Relaxed structures from a DFT study of the aqueous cleavage of the Ge-Si bond of GeH(SiH3)(OH)-SiH3 (a cluster model of SiGe) by F⁻; 3 further explicit waters

They can include metastable forms and fragments. Learned potentials proposed many of the starting structures.

The reactants' complex (1 F, 1 Ge, 14 H, 4 O and 2 Si atoms, charge -1, singlet), relaxed in B3LYP-D4 in a continuum of water:
22
pbc="F F F"
O 0.268 -1.521 -0.873
Ge 1.508 -0.175 -0.795
Si 1.164 1.28 -2.674
Si 1.361 0.896 1.35
F -2.083 -0.67 -0.227
O -1.885 -1.334 2.262
O 0.288 -2.973 1.513
O -2.452 1.888 -0.435
H -0.651 -1.176 -0.669
H 2.844 -0.936 -0.94
H 2.252 2.291 -2.735
H 1.161 0.495 -3.936
H -0.138 1.986 -2.548
H -0.015 1.404 1.577
H 2.308 2.043 1.39
H 1.712 -0.053 2.437
H -1.989 -1.035 1.311
H -1.611 -0.542 2.747
H 0.383 -2.552 0.628
H -0.444 -2.454 1.912
H -2.288 0.906 -0.37
H -1.692 2.232 -0.927

The products' complex (1 F, 1 Ge, 14 H, 4 O and 2 Si atoms, charge -1, singlet), relaxed in B3LYP-D4 in a continuum of water:
22
pbc="F F F"
O -0.449 1.087 -0.29
Ge 0.586 0.251 0.991
Si 2.904 -0.056 0.505
Si -3.511 0.779 1.123
F 1.12 2.124 1.535
O 0.035 -1.49 0.343
O 0.52 0.457 -2.813
O 0.852 -2.237 -2.074
H -0.378 2.042 -0.133
H -0.102 0.115 2.363
H 3.711 0.167 1.734
H 3.219 -1.412 -0.017
H 3.319 0.945 -0.512
H -2.667 1.682 1.94
H -4.842 0.649 1.771
H -2.888 -0.564 1.037
H -3.695 1.342 -0.236
H -0.917 -1.625 0.467
H 0.161 0.743 -1.941
H 0.7 -0.499 -2.674
H 0.545 -1.994 -1.151
H 1.776 -2.508 -1.966

An intermediate (1 F, 1 Ge, 14 H, 4 O and 2 Si atoms, charge -1, singlet), relaxed in B3LYP-D4 in a continuum of water:
22
pbc="F F F"
O -0.308 -1.349 -0.502
Ge -1.107 -1.338 1.108
Si 0.394 -0.855 2.917
Si 2.562 0.281 -0.112
F -2.186 0.129 0.992
O -1.845 -0.716 -2.682
O -0.393 2.119 0.015
O -1.399 2.063 -2.622
H 0.512 -0.763 -0.471
H -2.107 -2.498 1.093
H -0.228 -1.358 4.168
H 1.676 -1.551 2.668
H 0.574 0.611 2.989
H 3.329 1.061 -1.172
H 3.429 -0.97 -0.102
H 3.154 0.953 1.119
H -1.28 -0.981 -1.914
H -1.449 -1.158 -3.448
H -1.098 1.584 0.427
H 0.367 1.491 -0.041
H -1.571 1.099 -2.712
H -1.026 2.146 -1.717

A reactant or product on its own (4 H and 1 Si atoms, singlet), relaxed in B3LYP-D4 in a continuum of water:
5
pbc="F F F"
Si 0 0 0
H 0.096 1.353 0.601
H 1.251 -0.303 -0.74
H -0.196 -1.005 1.074
H -1.151 -0.045 -0.936
